Relaxed structures: AlP0.8125Sb0.1875/GaP on GaP(110)

Each layer is strained to the substrate's lattice, and an alloy is one quasirandom cell.

Bulk AlP0.8125Sb0.1875, strained in its (110) plane (AlP0.8125Sb0.1875), relaxed in r2SCAN+rVV10:
{"group": "Pmm2", "cell": {"a": 7.686, "b": 8.061, "c": 10.87}, "sites": [["Al", "2e", 0.2497, 0, 0.9746], ["Al", "2e", 0.2671, 0, 0.4882], ["Al", "2f", 0.2515, 0.5, 0.5044], ["Al", "2f", 0.2526, 0.5, 0.0015], ["Al", "2g", 0, 0.2682, 0.2586], ["Al", "2g", 0, 0.2707, 0.7555], ["Al", "2h", 0.5, 0.2537, 0.7444], ["Al", "2h", 0.5, 0.2707, 0.256], ["P", "1b", 0, 0.5, 0.1262], ["P", "1b", 0, 0.5, 0.6255], ["P", "1c", 0.5, 0, 0.6269], ["P", "1d", 0.5, 0.5, 0.1261], ["P", "1d", 0.5, 0.5, 0.6272], ["P", "4i", 0.2526, 0.2585, 0.3809], ["P", "4i", 0.2539, 0.2598, 0.8733], ["Sb", "1a", 0, 0, 0.1283], ["Sb", "1a", 0, 0, 0.6282], ["Sb", "1c", 0.5, 0, 0.1281]]}

A superlattice of the two layers (32 Al, 32 Ga, 58 P and 6 Sb atoms), relaxed in r2SCAN:
128
Lattice="7.6863 0 0 0 10.87 0 0 0 31.4951" pbc="T T T"
P 5.765 4.072 0.935
P 1.922 9.501 0.946
P 1.922 4.064 1.001
Al 0.006 5.408 1.002
Al 3.837 5.408 1.002
P 5.765 9.5 1
Al 0.01 10.857 1.036
Al 3.833 10.857 1.036
Al 5.765 2.676 2.811
Al 1.922 8.095 2.811
P 0.031 1.399 2.947
P 3.812 1.399 2.947
Al 5.765 8.052 2.854
Al 1.922 2.802 2.993
P 0.024 6.733 2.952
P 3.819 6.733 2.952
Al 3.848 0.284 5.028
Al 7.681 0.284 5.028
Sb 5.765 4.048 5.006
P 1.922 4.069 5.037
Al 0.131 5.57 5.032
Al 3.712 5.57 5.032
Sb 1.922 9.487 5.001
Sb 5.765 9.482 5.012
P 0.029 1.387 7.119
P 3.814 1.387 7.119
Al 1.922 2.784 7.071
P 0.019 6.743 7.108
P 3.824 6.743 7.108
Al 5.765 2.669 7.195
Al 1.922 8.1 7.192
Al 5.765 8.071 7.179
P 1.922 4.064 9.049
P 5.765 4.081 9.049
Al 0.012 5.399 9.05
Al 3.831 5.399 9.05
P 1.922 9.507 9.049
P 5.765 9.508 9.048
Al 0.02 10.863 9.049
Al 3.824 10.863 9.049
Al 5.765 2.669 10.902
Al 1.922 8.099 10.904
Al 5.765 8.071 10.917
P 0.029 1.387 10.98
P 3.814 1.387 10.98
Al 1.922 2.785 11.027
P 0.02 6.743 10.992
P 3.824 6.743 10.992
Al 3.847 0.285 13.071
Al 7.682 0.285 13.071
Sb 5.765 4.049 13.091
P 1.922 4.068 13.061
Al 0.132 5.571 13.069
Al 3.711 5.571 13.069
Sb 1.922 9.488 13.094
Sb 5.765 9.483 13.082
Al 1.922 2.8 15.104
P 0.024 6.742 15.146
P 3.819 6.742 15.146
P 0.029 1.403 15.15
P 3.815 1.403 15.15
Al 5.765 8.057 15.241
Al 5.765 2.677 15.284
Al 1.922 8.099 15.284
P 1.922 4.065 17.088
Ga 0.006 5.411 17.092
Ga 3.837 5.411 17.092
P 1.922 9.506 17.142
P 5.765 9.505 17.091
Ga 0.011 10.863 17.061
Ga 3.832 10.863 17.06
P 5.765 4.074 17.153
P 3.846 1.341 19.002
P 7.683 1.341 19.002
Ga 1.922 2.695 19.004
Ga 5.765 2.703 19.048
P 3.846 6.792 19.008
P 7.684 6.791 19.008
Ga 1.922 8.145 19.049
Ga 5.765 8.158 19.026
P 1.922 4.064 20.927
Ga -0.001 5.427 20.933
Ga 3.844 5.427 20.933
Ga 0.001 10.862 20.937
Ga 3.842 10.862 20.937
P 5.765 4.068 20.957
P 1.922 9.504 20.96
P 5.765 9.505 20.95
P 0 1.351 22.862
P 3.843 1.351 22.862
Ga 1.921 2.713 22.86
Ga 5.765 2.709 22.872
P 0.001 6.782 22.863
P 3.842 6.782 22.863
Ga 1.921 8.142 22.873
Ga 5.765 8.142 22.868
P 1.921 4.065 24.79
P 5.764 4.067 24.79
Ga 0 5.425 24.789
Ga 3.843 5.425 24.789
P 1.921 9.501 24.79
P 5.765 9.501 24.79
Ga 0.001 10.862 24.789
Ga 3.842 10.862 24.789
P 0 1.349 26.717
P 3.843 1.349 26.717
Ga 1.921 2.71 26.719
Ga 5.765 2.707 26.706
P 0.001 6.779 26.716
P 3.842 6.779 26.716
Ga 1.921 8.14 26.706
Ga 5.765 8.14 26.711
P 5.765 4.065 28.622
Ga 3.844 5.425 28.647
Ga 7.685 5.425 28.647
P 1.922 9.503 28.618
P 5.765 9.503 28.629
Ga 0 10.86 28.643
Ga 3.843 10.86 28.643
P 1.922 4.062 28.653
Ga 5.765 2.697 30.528
Ga 1.922 8.139 30.525
P 3.847 1.333 30.583
P 7.683 1.333 30.583
Ga 1.922 2.689 30.571
P 3.846 6.786 30.575
P 7.684 6.786 30.575
Ga 5.765 8.154 30.551
